Relaxed point defects in Sb2Se3 (Pnma)

Each is one defect in a periodic cell, named by the atoms that it adds and removes. Nearby atoms may have rearranged, and its site needn't be the most stable one. Unless it was free, the lattice is the bulk crystal's, which may come from another functional.

One interstitial H atom (HSb24Se36, charge +1), loosely relaxed in r2SCAN+rVV10:
61
Lattice="0 0 -11.6049 0 -11.968 0 -12.0112 0 0" pbc="T T T"
Sb -10.243 -8.963 -11.166
Sb -10.254 -4.967 -11.18
Sb -10.251 -0.987 -11.178
Se -4.536 -9.043 -10.92
Se -4.501 -5.029 -10.946
Se -4.48 -1.043 -10.938
Se -0.595 -8.976 -10.089
Se -0.624 -4.987 -10.121
Se -0.621 -0.999 -10.122
H -3.355 -8.931 -10.02
Sb -5.689 -3.026 -9.653
Sb -5.75 -6.902 -9.46
Sb -5.718 -11.126 -9.448
Se -9.446 -10.973 -9.366
Se -9.45 -6.966 -9.366
Se -9.452 -2.985 -9.367
Se -3.506 -3.009 -8.052
Se -3.501 -10.995 -8.014
Se -3.518 -6.99 -8.035
Sb -11.622 -10.945 -7.8
Sb -11.626 -6.953 -7.8
Sb -11.618 -2.966 -7.8
Se -6.65 -8.984 -7.282
Se -6.637 -5.001 -7.321
Se -6.633 -1.003 -7.299
Se -10.471 -8.946 -6.434
Se -10.467 -4.954 -6.418
Se -10.466 -0.973 -6.418
Sb -4.269 -8.991 -6.191
Sb -4.251 -4.961 -6.235
Sb -4.25 -1.061 -6.222
Sb -7.765 -10.99 -5.403
Sb -7.769 -6.934 -5.412
Se -1.547 -11.01 -5.204
Se -1.55 -7.012 -5.209
Sb -7.802 -2.974 -5.228
Se -1.549 -3.024 -5.192
Se -5.39 -10.976 -4.318
Se -5.393 -6.975 -4.33
Se -5.355 -3.005 -4.336
Sb -0.4 -9.006 -3.838
Sb -0.379 -5.019 -3.842
Sb -0.374 -1.025 -3.841
Se -8.571 -8.969 -3.611
Se -8.501 -4.979 -3.521
Se -8.493 -0.982 -3.508
Se -2.561 -8.985 -2.265
Se -2.551 -4.997 -2.255
Se -2.547 -1.004 -2.253
Sb -6.4 -8.924 -2.193
Sb -6.315 -4.968 -1.914
Sb -6.295 -0.938 -1.917
Se -11.354 -10.967 -1.521
Se -11.359 -6.988 -1.521
Se -11.367 -2.995 -1.515
Se -7.505 -6.976 -0.652
Se -7.453 -10.887 -0.631
Se -7.524 -2.947 -0.615
Sb -1.72 -11.004 -0.485
Sb -1.724 -6.972 -0.487
Sb -1.723 -3.006 -0.435

One interstitial H atom (HSb24Se36, charge -1), loosely relaxed in r2SCAN+rVV10:
61
Lattice="0 0 -11.6049 0 -11.968 0 -12.0112 0 0" pbc="T T T"
Sb -10.226 -8.936 -11.064
Sb -10.28 -4.932 -11.137
Se -4.439 -4.9 -11.102
Sb -10.269 -0.969 -11.137
Se -4.493 -8.997 -10.984
Se -4.43 -1.042 -11.027
H -7.419 -8.877 -10.195
Se -0.626 -8.966 -10.062
Se -0.663 -4.968 -10.081
Se -0.629 -0.985 -10.059
Sb -6.404 -7.435 -9.951
Sb -5.657 -11.033 -9.764
Sb -5.658 -3.06 -9.807
Se -9.468 -10.955 -9.304
Se -9.539 -6.92 -9.295
Se -9.465 -2.972 -9.323
Se -3.488 -10.982 -8.112
Se -3.517 -6.963 -8.087
Se -3.502 -3.004 -8.087
Sb -11.666 -10.942 -7.755
Sb -11.64 -2.951 -7.743
Sb -11.755 -6.941 -7.638
Se -6.63 -8.986 -7.253
Se -6.664 -0.974 -7.254
Se -6.655 -4.967 -7.235
Se -10.484 -8.924 -6.396
Sb -4.18 -8.895 -6.385
Se -10.466 -4.943 -6.389
Se -10.466 -0.949 -6.402
Sb -4.206 -5.071 -6.343
Sb -4.248 -1.04 -6.331
Sb -7.746 -10.987 -5.365
Sb -7.701 -6.922 -5.368
Sb -7.706 -3.024 -5.381
Se -1.531 -10.999 -5.148
Se -1.472 -6.998 -5.118
Se -1.508 -3.026 -5.133
Se -5.32 -6.99 -4.315
Se -5.354 -2.946 -4.287
Se -5.405 -10.965 -4.225
Sb -0.341 -9.026 -3.775
Sb -0.363 -1.023 -3.772
Sb -0.277 -4.981 -3.748
Se -8.523 -8.954 -3.557
Se -8.453 -4.97 -3.531
Se -8.543 -0.986 -3.543
Se -2.525 -8.977 -2.215
Se -2.491 -5.005 -2.24
Se -2.538 -0.99 -2.231
Sb -6.31 -9.037 -2.146
Sb -6.342 -0.972 -2.099
Sb -6.216 -4.881 -1.945
Se -11.36 -6.98 -1.456
Se -11.375 -2.973 -1.467
Se -11.356 -10.965 -1.449
Se -7.563 -6.907 -0.764
Se -7.498 -10.947 -0.655
Se -7.535 -2.965 -0.635
Sb -1.725 -11.014 -0.405
Sb -1.724 -7.01 -0.392
Sb -1.795 -3.075 -0.413

One interstitial H atom (HSb24Se36, atomic moments summing to 0.4 μB), loosely relaxed in r2SCAN+rVV10:
61
Lattice="0 0 -11.6049 0 -11.968 0 -12.0112 0 0" pbc="T T T"
Sb -10.219 -8.965 -11.201
Sb -10.245 -4.979 -11.197
Sb -10.226 -0.992 -11.187
Se -4.489 -5.032 -10.964
Se -4.46 -1.054 -10.971
Se -4.241 -9.055 -10.709
Se -0.605 -8.988 -10.12
Se -0.621 -4.998 -10.111
Se -0.61 -1.016 -10.107
Sb -5.713 -3.024 -9.689
Sb -5.734 -11.126 -9.494
Sb -5.725 -6.924 -9.462
Se -9.437 -10.977 -9.379
Se -9.438 -6.982 -9.382
Se -9.44 -2.998 -9.372
Se -3.515 -3.026 -8.057
Se -3.512 -11.025 -8.022
Se -3.498 -7.013 -8.026
Sb -11.626 -10.959 -7.83
Sb -11.619 -6.958 -7.821
Sb -11.62 -2.973 -7.823
Se -6.649 -8.998 -7.294
Se -6.628 -5.027 -7.344
Se -6.636 -1.005 -7.307
Se -10.477 -8.959 -6.439
Se -10.47 -4.97 -6.428
Se -10.474 -0.975 -6.432
Sb -4.276 -9.017 -6.192
Sb -4.253 -4.983 -6.241
Sb -4.253 -1.084 -6.239
Sb -7.765 -11.019 -5.421
Sb -7.771 -6.934 -5.417
Se -1.546 -11.026 -5.198
Se -1.549 -7.028 -5.199
Sb -7.81 -2.993 -5.226
Se -1.533 -3.044 -5.194
Se -5.405 -10.977 -4.304
Se -5.404 -7.005 -4.315
Se -5.366 -3.028 -4.329
Sb -0.391 -9.027 -3.844
Sb -0.372 -5.035 -3.825
Sb -0.365 -1.046 -3.83
Se -8.621 -8.97 -3.628
Se -8.49 -4.982 -3.506
Se -8.487 -1.002 -3.516
Sb -6.465 -8.958 -2.209
Se -2.548 -9.002 -2.237
Se -2.543 -5.012 -2.246
Se -2.536 -1.021 -2.248
Sb -6.269 -4.994 -1.91
Sb -6.266 -0.981 -1.917
Se -11.317 -10.983 -1.532
Se -11.324 -6.999 -1.523
Se -11.347 -3.006 -1.528
Se -7.483 -10.946 -0.627
Se -7.51 -6.995 -0.641
Se -7.515 -2.973 -0.604
Sb -1.689 -11.004 -0.452
H -5.001 -9.05 -0.4
Sb -1.707 -7.008 -0.448
Sb -1.732 -3.019 -0.449
